Relaxed structures: Si0.03125Ge0.96875/Si0.8125Ge0.1875 on Si(001)

Each layer is strained to the substrate's lattice, and an alloy is one quasirandom cell.

A superlattice of the two layers (Ge55Si41), relaxed in r2SCAN:
96
Lattice="7.682 0 0 0 7.682 0 0 0 33.877" pbc="T T T"
Ge 0.01 3.844 0.713
Ge 3.83 3.844 0.703
Si 0 7.678 0.713
Ge 3.841 7.677 0.705
Ge 5.788 0 2.14
Ge 1.894 7.676 2.142
Ge 1.922 3.846 2.175
Ge 5.759 3.841 2.157
Ge 1.918 1.913 3.608
Ge 5.764 1.916 3.607
Ge 1.918 5.769 3.617
Ge 5.764 5.765 3.607
Ge 0 1.92 5.065
Ge 3.841 1.917 5.062
Ge 3.843 5.765 5.065
Ge 7.68 5.762 5.068
Ge 3.842 0.001 6.522
Ge 7.681 0.001 6.52
Ge -0.001 3.841 6.519
Ge 3.841 3.841 6.522
Ge 1.92 0 7.973
Ge 5.762 0.001 7.974
Ge 1.916 3.841 7.978
Ge 5.766 3.841 7.979
Ge 1.915 1.918 9.431
Ge 5.767 1.917 9.431
Ge 1.915 5.765 9.431
Ge 5.767 5.765 9.431
Ge -0.001 1.893 10.9
Ge 3.841 1.921 10.875
Ge 0 5.789 10.901
Ge 3.841 5.762 10.876
Si 0.001 0.001 12.328
Ge 3.84 0.001 12.329
Ge 3.843 3.841 12.329
Ge 7.68 3.841 12.329
Ge 1.892 0.002 13.759
Ge 5.79 0.001 13.754
Ge 1.92 3.84 13.777
Ge 5.762 3.841 13.788
Ge 1.917 1.92 15.228
Ge 5.765 1.909 15.229
Ge 1.917 5.763 15.218
Ge 5.765 5.774 15.228
Ge 0.001 1.92 16.693
Ge 3.84 1.914 16.685
Ge 0.006 5.763 16.686
Ge 3.835 5.769 16.678
Si 3.86 3.845 18.074
Si 7.664 3.845 18.084
Si 0.029 7.68 18.087
Si 3.811 7.679 18.085
Si 5.758 3.864 19.441
Ge 5.76 7.658 19.444
Si 1.922 0 19.472
Ge 1.925 3.841 19.467
Si 5.76 5.737 20.844
Si 1.923 1.898 20.856
Ge 5.76 1.947 20.855
Si 1.923 5.784 20.854
Si 0.024 1.92 22.227
Si 3.817 1.92 22.238
Si 3.846 5.761 22.208
Si 7.678 5.76 22.198
Si 0.003 3.848 23.566
Si 3.839 3.849 23.581
Si 3.846 7.674 23.581
Si 7.678 7.674 23.565
Si 5.77 -0.001 24.938
Si 5.77 3.841 24.937
Si 1.913 3.869 24.92
Si 1.913 7.654 24.92
Ge 1.895 1.925 26.293
Si 5.786 1.917 26.296
Si 1.896 5.758 26.294
Si 5.786 5.765 26.295
Ge 3.868 1.922 27.707
Si 7.658 1.921 27.701
Si 0.003 5.761 27.674
Ge 3.838 5.76 27.678
Si 7.658 3.849 29.044
Si 0.023 7.675 29.041
Si 3.864 3.85 29.094
Si 3.817 7.674 29.087
Si 5.775 3.871 30.44
Ge 5.77 7.65 30.432
Si 1.909 7.68 30.446
Ge 1.908 3.841 30.453
Si 1.909 1.892 31.836
Ge 5.771 1.941 31.837
Si 5.772 5.741 31.846
Si 1.91 5.789 31.836
Si 0.024 1.895 33.224
Si 3.815 1.918 33.192
Si 0.003 5.785 33.206
Si 3.838 5.762 33.173
